Relaxed point defects in Ca2ZnN2 (I4/mmm)

Each is one defect in a periodic cell, named by the atoms that it adds and removes. Nearby atoms may have rearranged, and its site needn't be the most stable one. Unless it was free, the lattice is the bulk crystal's, which may come from another functional.

One N vacancy (Ca24N23Zn12, net moment 0.9 μB), relaxed in r2SCAN+rVV10:
59
Lattice="7.1136 -7.1136 0 -1.7784 -8.892 -6.2386 -3.5568 24.8976 0" pbc="T T T"
Zn 1.738 -8.89 -6.223
Zn -1.776 -5.376 -6.223
Zn 1.786 -5.328 -6.226
Zn -1.786 5.328 -6.226
Zn 1.776 5.376 -6.223
Zn -1.738 8.89 -6.223
Zn 1.778 8.892 -6.181
Zn -1.778 12.449 -6.226
N 5.33 -12.493 -4.393
N 1.735 -8.897 -4.393
N 1.784 -5.33 -4.399
N -1.79 -1.79 -4.418
N 1.78 -1.78 -4.421
N -1.78 1.78 -4.421
N 1.79 1.79 -4.418
N -1.784 5.33 -4.399
N 1.784 5.379 -4.393
N -1.735 8.897 -4.393
N -1.778 12.449 -4.396
Ca 3.57 -10.657 -4.193
Ca 3.568 -7.112 -4.19
Ca 0.087 -7.026 -4.209
Ca 3.557 -3.557 -4.19
Ca 0.001 -3.546 -4.19
Ca 0 0 -4.204
Ca 3.546 -0.001 -4.19
Ca -0.001 3.546 -4.19
Ca -0.087 7.026 -4.209
Ca -3.57 10.657 -4.193
Ca -0.084 10.754 -4.196
Ca -3.473 14.144 -4.196
Ca 5.347 -5.347 -2.014
Ca 1.767 -1.767 -2.014
Ca 5.323 -1.791 -1.993
Ca 1.768 1.768 -1.992
Ca 1.771 5.334 -2.016
Ca -1.78 8.885 -2.016
Ca -1.778 12.449 -1.99
Ca 1.786 12.45 -2.016
Ca -1.777 16.013 -2.016
Ca 1.789 16.016 -1.992
Ca -1.766 19.575 -1.993
Ca 1.778 8.892 -1.88
N 3.557 -3.557 -1.802
N 0 0 -1.817
N 3.564 -0.004 -1.809
N -0.004 3.564 -1.809
N 3.567 3.567 -1.806
N 0.023 7.136 -1.829
N 3.538 7.133 -1.83
N 3.534 10.648 -1.829
N 0.019 10.651 -1.83
N -0.011 14.217 -1.806
N -0.007 17.788 -1.809
N -3.553 21.334 -1.809
Zn -0.004 7.109 0
Zn 3.557 7.113 0
Zn 0 10.671 0
Zn 3.561 10.675 0
